Relaxed surfaces of Ga11O15N (P1)

Miller indices refer to the conventional cell with roughly a = 5.9 Å, b = 6.0 Å, c = 8.3 Å, alpha = 89.9°, beta = 88.4°, gamma = 89.8°. A slab's termination, or an adsorbate's site, needn't be the most stable one. Unless it was free, the lattice is the bulk crystal's, which may come from another functional.

A (01-1) slab (33 Ga, 3 N and 45 O atoms), relaxed in r2SCAN with the first 29 atoms held:
81
Lattice="5.7987 0 0 -0.2632 10.0887 0 0 0 28.095" pbc="T T F"
Ga 2.316 9.782 11.583
Ga 5.602 4.809 11.741
Ga 5.246 8.101 12.239
Ga 2.601 3.063 12.274
O 5.314 6.362 12.831
O 2.637 1.267 12.943
O 1.07 3.865 12.86
O 4.121 3.965 12.911
O 2.612 6.5 12.926
O 1.022 8.995 12.876
O 3.725 9.047 12.901
O 5.536 1.44 12.973
Ga 2.324 8.006 14.026
Ga 1.159 0.533 14.091
Ga 4.126 0.536 14.1
Ga 5.592 3.191 14.113
Ga 3.969 5.61 14.052
O 2.388 9.78 15.14
O 1.128 2.234 15.224
O 4.152 2.207 15.164
O 5.323 4.734 15.184
O 2.612 4.839 15.245
O 3.784 7.239 15.232
N 5.282 9.966 15.213
O 1.095 7.355 15.333
Ga 5.324 8.203 15.845
Ga 2.67 3.12 15.864
Ga 2.337 6.331 16.354
Ga 5.624 1.358 16.512
Ga 5.459 1.465 7.957
Ga 2.415 6.429 8.027
O 1.204 2.294 8.129
O 3.93 2.318 8.125
O 0.91 7.369 8.159
O 3.913 7.371 8.176
O 5.25 9.788 8.161
O 2.51 4.683 8.252
O 5.416 4.844 8.257
O 2.362 9.859 8.329
Ga 0.904 9.01 9.124
Ga 2.583 1.459 9.166
Ga 1.022 3.924 9.193
Ga 5.326 6.471 9.16
Ga 3.822 9.008 9.162
Ga 4.034 3.942 9.252
O 5.296 8.191 10.327
O 2.574 3.052 10.372
N 5.463 3.286 10.444
O 4.026 5.648 10.43
O 2.406 8.246 10.443
O 1.219 0.532 10.48
O 3.99 0.534 10.485
O 1.005 5.691 10.455
Ga 5.499 1.553 11.107
Ga 2.531 6.476 11.134
Ga 5.376 4.756 17.008
Ga 2.419 9.699 17.033
O 4.161 0.588 17.646
O 5.507 2.944 17.6
O 1.134 5.549 17.611
O 3.834 5.614 17.603
O 1.195 0.588 17.655
O 2.436 7.969 17.676
O 5.319 8.166 17.748
O 2.618 3.025 17.751
Ga 4.103 2.219 18.927
Ga 2.59 4.734 18.946
Ga 5.337 9.743 18.948
Ga 1.214 2.217 18.985
Ga 3.996 7.208 19.021
Ga 1.052 7.24 19.063
O 5.556 1.351 19.757
O 2.524 6.382 19.813
O 1.205 3.837 19.915
O 4.018 3.839 19.871
O 0.966 8.966 19.935
O 2.674 1.483 19.969
N 5.425 6.55 20.021
O 3.957 8.931 19.96
Ga 5.504 4.805 20.194
Ga 2.471 9.823 20.202

A (001) slab (44 Ga, 4 N and 60 O atoms), relaxed in r2SCAN with the first 52 atoms held:
108
Lattice="8.2493 0 0 -0.1267 8.2779 0 0 0 30.2886" pbc="T T F"
O 1.89 1.961 11.964
Ga 8.176 1.986 12.039
O 8.103 3.959 11.977
Ga 3.988 6.125 12.039
O 5.951 6.1 11.964
O 3.915 8.098 11.977
O 0 0.017 12.085
O 6.213 2.028 12.145
O 4.062 4.156 12.085
O 2.025 6.167 12.145
Ga 2.927 0.863 12.995
Ga 6.988 5.002 12.995
Ga 6.031 1.803 14.042
O 8.098 1.85 14.04
Ga 3.899 3.939 13.963
Ga 1.843 5.942 14.042
O 3.91 5.989 14.04
Ga 7.96 8.078 13.963
O 4.007 1.963 14.087
O 5.927 3.967 14.144
O 8.068 6.102 14.087
O 1.739 8.106 14.144
O 1.998 4.016 14.151
O 6.06 8.155 14.151
Ga 0.923 2.926 15.144
Ga 4.984 7.065 15.144
N 5.954 1.988 16.003
O 4.012 3.907 16.05
N 1.766 6.127 16.003
O 8.073 8.046 16.05
Ga 4.042 1.885 16.129
Ga 6.029 3.903 16.122
Ga 8.103 6.024 16.129
Ga 1.841 8.042 16.122
O 2.036 1.784 16.207
O 8.017 4.019 16.196
O 6.097 5.923 16.207
O 3.829 8.158 16.196
Ga 7.028 0.876 17.062
Ga 2.84 5.015 17.062
O 1.798 3.837 18.048
O 5.86 7.976 18.048
O 6.092 4.034 18.103
O 1.904 8.173 18.103
O 3.931 1.818 18.16
O 8.155 1.927 18.201
O 7.993 5.957 18.16
O 3.967 6.066 18.201
Ga 1.948 1.95 18.279
Ga 8.16 3.968 18.287
Ga 6.009 6.089 18.279
Ga 3.972 8.107 18.287
O 2.283 2.117 7.655
N 6.044 2.191 7.677
Ga 1.636 3.838 7.692
N 1.838 6.007 7.704
Ga 4.203 2.012 7.92
O 4.129 4.101 7.909
O 0.076 8.145 7.859
Ga 6.09 4.039 8.025
O 8.115 4.158 8.017
Ga 1.963 8.017 7.985
O 3.887 0.118 8.084
O 6.328 5.943 8.08
Ga -0.072 6.217 8.052
Ga 7.165 1.057 8.662
Ga 3.204 5.362 8.871
O 1.941 3.973 9.672
O 6.045 8.193 9.795
O 2.102 0.05 9.926
O 4.024 2.005 10.008
O 0.076 2.097 9.976
O 6.221 4.159 9.987
O -0.086 6.099 10.049
Ga 4.288 0.055 10.057
Ga 2.073 2.065 10.114
Ga -0.019 4.101 10.107
O 4.157 6.316 10.072
Ga 6.182 6.304 10.059
Ga 5.158 3.087 11.088
Ga 0.978 7.247 11.102
Ga 5.1 2.868 19.216
Ga 0.765 7.151 19.217
Ga 3.461 5.535 19.981
O 1.765 1.762 20.161
O 6.102 1.781 20.221
O 3.888 3.791 20.203
O 7.965 3.784 20.162
O 1.711 5.949 20.196
O 5.961 5.952 20.197
O 3.831 8.068 20.198
O 7.917 8.139 20.223
Ga 8.08 1.844 20.307
Ga 5.106 7.221 21.296
Ga 2.786 0.826 21.377
Ga 7.017 4.797 21.377
O 3.858 5.954 21.797
Ga 5.961 1.803 22.13
Ga 7.944 7.996 22.13
O 7.88 1.639 22.209
Ga 3.865 3.806 22.181
Ga 1.73 5.929 22.176
O 4.015 1.869 22.294
O 8.039 6.048 22.289
O 5.8 3.75 22.351
O 1.639 7.864 22.35
O 6.013 8.148 22.51
O 2.228 4.294 22.788
